Relaxed surfaces of Mg2GaAsN4 (Pmn21)

Miller indices refer to the conventional cell with roughly a = 6.3 Å, b = 5.8 Å, c = 5.2 Å. A slab's termination, or an adsorbate's site, needn't be the most stable one. Unless it was free, the lattice is the bulk crystal's, which may come from another functional.

A (010) slab (4 As, 4 Ga, 8 Mg and 16 N atoms), relaxed in r2SCAN:
32
Lattice="5.1889 0 0 0 6.3165 0 0 0 23.8722" pbc="T T F"
N 4.688 1.503 7.231
N 4.688 4.814 7.231
Mg 2.679 1.569 7.347
Mg 2.679 4.747 7.347
As 0.009 0 8.085
Ga 0.011 3.158 8.142
N 1.816 0 8.187
N 1.965 3.158 8.33
N 4.562 0 9.798
N 4.422 3.158 9.95
Ga 2.626 0 9.964
As 2.642 3.158 10.015
Mg 5.181 1.566 10.95
N 2.084 1.67 10.897
N 2.084 4.646 10.897
Mg 5.181 4.751 10.95
Mg 2.587 1.592 12.923
Mg 2.587 4.724 12.923
N 4.678 1.488 12.975
N 4.678 4.828 12.975
As 0.048 0 13.858
N 1.828 0 13.922
Ga 0.032 3.158 13.908
N 1.968 3.158 14.074
N 4.56 0 15.542
Ga 2.606 0 15.73
N 4.411 3.158 15.686
As 2.603 3.158 15.787
Mg 0.085 1.589 16.525
Mg 0.085 4.728 16.525
N 2.093 1.656 16.641
N 2.093 4.661 16.641

A (110) slab (6 As, 6 Ga, 12 Mg and 24 N atoms), relaxed in r2SCAN:
48
Lattice="5.1889 0 0 0 8.5394 0 0 0 26.2349" pbc="T T F"
N 1.939 8.459 7.215
Mg 2.67 6.625 7.539
Ga 0.129 8.202 7.49
N 4.684 6.414 7.592
Mg 0.048 2.905 8.193
N 4.402 1.058 8.342
N 2.035 2.724 8.262
As 2.573 1.083 8.442
As 0.043 5.94 9.261
N 1.837 5.99 9.26
Mg 2.591 4.126 9.588
N 4.677 4.262 9.615
N 2.115 0.482 10.148
Mg 5.186 0.539 10.271
N 4.584 7.112 10.465
Ga 2.627 7.183 10.582
Ga 0.036 3.682 11.439
N 1.977 3.776 11.524
Mg 2.587 1.818 11.673
N 4.689 1.81 11.816
N 2.099 6.595 12.407
Mg 0.006 6.731 12.394
As 2.64 4.892 12.749
N 4.43 4.873 12.724
As 0.045 1.311 13.486
N 1.836 1.33 13.51
Mg 2.6 8.011 13.841
N 4.693 8.148 13.828
N 2.095 4.393 14.419
Mg 5.182 4.385 14.562
N 4.571 2.428 14.711
Ga 2.631 2.522 14.796
Ga 0.033 7.56 15.653
N 1.99 7.63 15.77
Mg 2.591 5.665 15.964
N 4.71 5.721 16.087
N 2.082 1.942 16.62
Mg 5.185 2.077 16.647
N 4.432 0.213 16.975
As 2.638 0.263 16.974
As 5.167 5.12 17.793
N 1.808 5.145 17.893
Mg 2.643 3.299 18.042
N 4.63 3.479 17.973
N 2.089 8.328 18.643
Ga 2.723 6.541 18.745
Mg 0.075 8.117 18.696
N 4.533 6.284 19.02

A (230) slab (14 As, 14 Ga, 28 Mg and 56 N atoms), relaxed in r2SCAN:
112
Lattice="5.1889 0 0 0 22.1625 0 0 0 27.411" pbc="T T F"
Mg 2.678 21.21 7.234
N 1.93 0.895 7.302
N 4.681 20.967 7.251
Ga 0.125 0.563 7.535
N 4.399 1.777 8.633
As 2.573 1.782 8.735
N 4.707 18.392 8.801
As 0.036 20.104 8.759
N 1.844 20.2 8.769
N 2.032 3.422 8.9
Mg 0.045 3.613 8.861
Mg 2.664 7.379 8.938
Mg 2.695 18.417 8.916
N 4.678 7.164 8.952
N 1.932 9.238 8.963
Ga 0.122 8.939 9.185
N 4.595 21.059 10.182
N 2.114 0.838 10.282
N 4.395 10.147 10.286
Ga 2.64 21.124 10.321
Mg 5.183 0.865 10.411
As 2.565 10.153 10.386
Ga 0.03 17.452 10.441
Mg 2.589 4.545 10.466
N 4.673 4.67 10.517
As 0.039 6.384 10.5
N 1.832 6.435 10.512
N 2.022 11.797 10.503
Mg 0.036 11.997 10.459
N 4.701 15.558 10.514
Mg 2.68 15.657 10.585
N 1.985 17.548 10.581
N 4.581 7.304 11.908
Mg 2.584 1.867 12.033
Ga 2.622 7.353 12.037
N 2.11 9.242 11.955
As 2.654 18.429 12.027
N 4.439 18.404 11.972
N 2.101 20.159 11.987
Mg 0.004 20.299 11.999
Mg 5.179 9.273 12.083
Mg 2.578 12.904 12.085
N 4.661 13.06 12.101
As 0.024 14.795 12.066
N 1.817 14.793 12.142
N 4.688 1.83 12.168
Ga 0.033 3.741 12.186
N 1.974 3.819 12.292
N 4.558 15.648 13.503
Ga 2.621 15.695 13.646
N 2.089 17.623 13.558
As 0.042 1.002 13.701
N 1.834 1.015 13.732
As 2.637 4.679 13.71
N 4.429 4.666 13.679
N 2.099 6.421 13.72
Mg 0.001 6.557 13.731
Mg 2.582 10.252 13.716
Mg 5.177 17.591 13.695
Mg 2.595 21.286 13.68
N 4.694 21.422 13.691
Ga 0.027 12.148 13.765
N 4.684 10.22 13.853
N 1.963 12.195 13.908
N 4.568 1.861 15.119
Ga 2.627 1.939 15.225
N 2.094 3.85 15.243
As 2.618 13.048 15.345
N 4.411 13.05 15.269
N 2.067 14.783 15.31
Mg 5.173 14.939 15.327
Mg 2.585 18.57 15.328
Mg 5.179 3.813 15.378
Mg 2.598 7.544 15.412
N 4.695 7.684 15.424
As 0.06 9.414 15.384
N 1.844 9.439 15.439
Ga 0.028 20.49 15.374
N 4.705 18.601 15.456
N 1.986 20.539 15.503
N 4.58 10.295 16.831
Mg 0.085 12.186 16.826
N 2.078 1.01 16.894
Mg 5.184 1.136 16.945
N 2.107 12.285 16.897
N 4.617 16.046 16.908
N 4.427 21.408 16.899
As 2.633 21.459 16.911
Mg 2.588 4.815 17
Ga 2.625 10.391 16.97
Mg 2.63 15.845 16.952
As 5.159 17.69 17.025
N 4.709 4.843 17.129
Ga 0.045 6.719 17.09
N 1.8 17.696 17.125
N 2.001 6.784 17.229
Ga 2.717 18.904 18.226
N 4.526 18.604 18.448
N 4.626 2.258 18.511
Mg 0.101 9.426 18.495
Mg 0.07 20.463 18.473
N 2.084 20.679 18.459
Mg 2.64 2.067 18.551
N 4.439 7.643 18.642
N 2.112 9.45 18.61
As 5.167 3.899 18.676
As 2.63 7.739 18.652
N 1.805 3.903 18.778
Ga 2.72 5.117 19.876
N 4.525 4.786 20.109
Mg 0.084 6.633 20.177
N 2.087 6.876 20.16

A (120) slab (8 As, 8 Ga, 16 Mg and 32 N atoms), relaxed in r2SCAN:
64
Lattice="5.1889 0 0 0 13.8786 0 0 0 25.6385" pbc="T T F"
N 4.675 13.253 7.266
Mg 2.673 13.495 7.275
N 1.924 1.442 7.542
Ga 0.119 1.091 7.739
N 4.703 10.527 8.508
Mg 2.693 10.54 8.626
As 0.031 12.23 8.668
N 1.839 12.325 8.692
N 4.392 2.172 8.967
As 2.564 2.167 9.064
N 2.02 3.779 9.392
Mg 0.034 3.984 9.366
N 4.699 7.521 9.86
Mg 2.678 7.613 9.947
Ga 0.027 9.407 10.027
N 1.982 9.488 10.179
N 4.591 13.013 10.194
Ga 2.635 13.065 10.339
N 2.108 1.057 10.501
Mg 5.177 1.067 10.631
Mg 2.578 4.694 11.089
N 4.659 4.846 11.122
As 0.022 6.572 11.304
N 1.815 6.56 11.381
As 2.652 10.191 11.719
N 4.437 10.173 11.661
N 2.101 11.917 11.892
Mg 0 12.052 11.917
Mg 2.58 1.854 12.37
N 4.682 1.803 12.5
Ga 0.025 3.729 12.655
N 1.961 3.759 12.805
N 4.556 7.245 12.834
Ga 2.619 7.275 12.984
N 2.088 9.201 13.138
Mg 5.174 9.15 13.268
Mg 2.595 12.831 13.722
N 4.695 12.966 13.746
As 0.057 0.813 13.919
N 1.842 0.831 13.978
As 2.616 4.432 14.334
N 4.409 4.444 14.257
N 2.065 6.158 14.516
Mg 5.172 6.31 14.55
Mg 2.583 9.937 15.007
N 4.703 9.947 15.137
Ga 0.04 11.818 15.3
N 1.996 11.87 15.445
N 4.576 1.516 15.459
Ga 2.622 1.597 15.611
Mg 0.084 3.391 15.692
N 2.104 3.483 15.778
N 4.614 7.224 16.246
Mg 2.628 7.019 16.272
As 5.159 8.837 16.575
N 1.798 8.832 16.671
N 4.433 12.557 16.947
Mg 0.098 0.464 17.012
As 2.626 12.653 16.971
N 2.108 0.477 17.13
Ga 2.714 9.913 17.9
N 4.519 9.562 18.096
Mg 0.079 11.388 18.364
N 2.081 11.629 18.372
